Crystal record: BaSr2PAs (P4mm)

This crystal was modelled from BaCa2PAs (P4mm; itself a randomly generated crystal) by replacing Ca by Sr.

How was it computed?
We optimised the atoms and lattice with plane-wave PBE in GPAW, keeping the symmetry. We then ran the hybrid HSE06 (VASP) on the result. For comparison we relaxed it with the machine-learned potential PET-OMat-S+D3(BJ).

Computing times, on virtual CPUs of a shared server
Method | k-points | One run
PBE (GPAW) | 5×5×4 | 48 s on 2 CPUs
HSE06 (VASP) | 3×3×2 | not given
PET-OMat-S+D3(BJ) | n/a | under 1 s on 1 CPU
One run is the wall time to compute the 5-atom cell from scratch, at fixed geometry with those k-points, plus any analysis of its bands, orbitals and charges, which differs between methods.

A machine-learned potential finds that this structure, once disturbed, distorts and gains at least 24 meV per atom. The HSE06 k-mesh misses a band edge, which was reached by a step of 0.12 eV along the PBE bands. The formation energy's elemental references include orthorhombic P.

What does the calculation predict?
Band gap (eV): PBE gives 1.15, HSE06 gives 1.80
Formation energy (eV/atom): PBE gives −0.916, PET-OMat-S+D3(BJ) gives −0.874
Volume per atom (Å³): PBE gives 41.82, PET-OMat-S+D3(BJ) gives 40.12
Bulk modulus (GPa): PET-OMat-S+D3(BJ) gives 23
Harmonic-mean electron mass (m_e): PBE gives 0.283
Harmonic-mean hole mass (m_e): PBE gives 3.03

In PBE the gap is indirect; the valence edge is mainly As p.

What is known of its stability?
At 0 K, PBE finds a vibration that is very soft or unstable.

Where are the atoms?
{"space_group": "P4mm (No. 99)", "abc_angstrom": [5.345, 5.345, 7.318], "angles": [90, 90, 90], "sites": [["P", "1b", 0.5, 0.5, 0.3951], ["Sr", "2c", 0, 0.5, 0.5565], ["As", "1a", 0, 0, 0.8049], ["Ba", "1b", 0.5, 0.5, 0.9873]]}

Sr has 2 As at 3.23 and 2 P at 2.92 Å.